Relaxed structures from a DFT study of perovskite CaTiO3; (111) film at -2% biaxial strain

They can include metastable forms, forms that only their symmetry keeps from distorting, and reference structures, such as a clean host or a free molecule. Many lattices were held, and may come from another functional. Learned potentials proposed many of the starting structures, and made any amorphous part.

A crystal, started in the perovskite structure (CaTiO3), relaxed in PBEsol while clamped as a (111) film:
{"group": "P2_1/c", "cell": {"a": 7.505, "b": 5.272, "c": 5.441, "beta": 91.8}, "sites": [["Ca", "4e", 0.2505, 0.0107, 0.5477], ["O", "4e", 0.043, 0.2083, 0.2911], ["O", "4e", 0.2499, 0.5819, 0.4788], ["O", "4e", 0.457, 0.2056, 0.2923], ["Ti", "2a", 0, 0, 0], ["Ti", "2b", 0.5, 0, 0]]}

A crystal, started in the perovskite structure (CaTiO3), relaxed in r2SCAN+rVV10 while clamped as a (111) film:
{"group": "P2_1/c", "cell": {"a": 7.518, "b": 5.279, "c": 5.442, "beta": 91.78}, "sites": [["Ca", "4e", 0.2504, 0.0101, 0.5459], ["O", "4e", 0.0419, 0.2085, 0.2908], ["O", "4e", 0.25, 0.5801, 0.4799], ["O", "4e", 0.458, 0.2057, 0.2921], ["Ti", "2a", 0, 0, 0], ["Ti", "2b", 0.5, 0, 0]]}

A crystal, started in the perovskite structure (CaTiO3), relaxed in LDA while clamped as a (111) film:
{"group": "P2_1/c", "cell": {"a": 7.43, "b": 5.221, "c": 5.395, "beta": 91.82}, "sites": [["Ca", "4e", 0.2505, 0.0114, 0.55], ["O", "4e", 0.0443, 0.2074, 0.292], ["O", "4e", 0.2499, 0.5844, 0.4779], ["O", "4e", 0.4558, 0.2041, 0.2935], ["Ti", "2a", 0, 0, 0], ["Ti", "2b", 0.5, 0, 0]]}
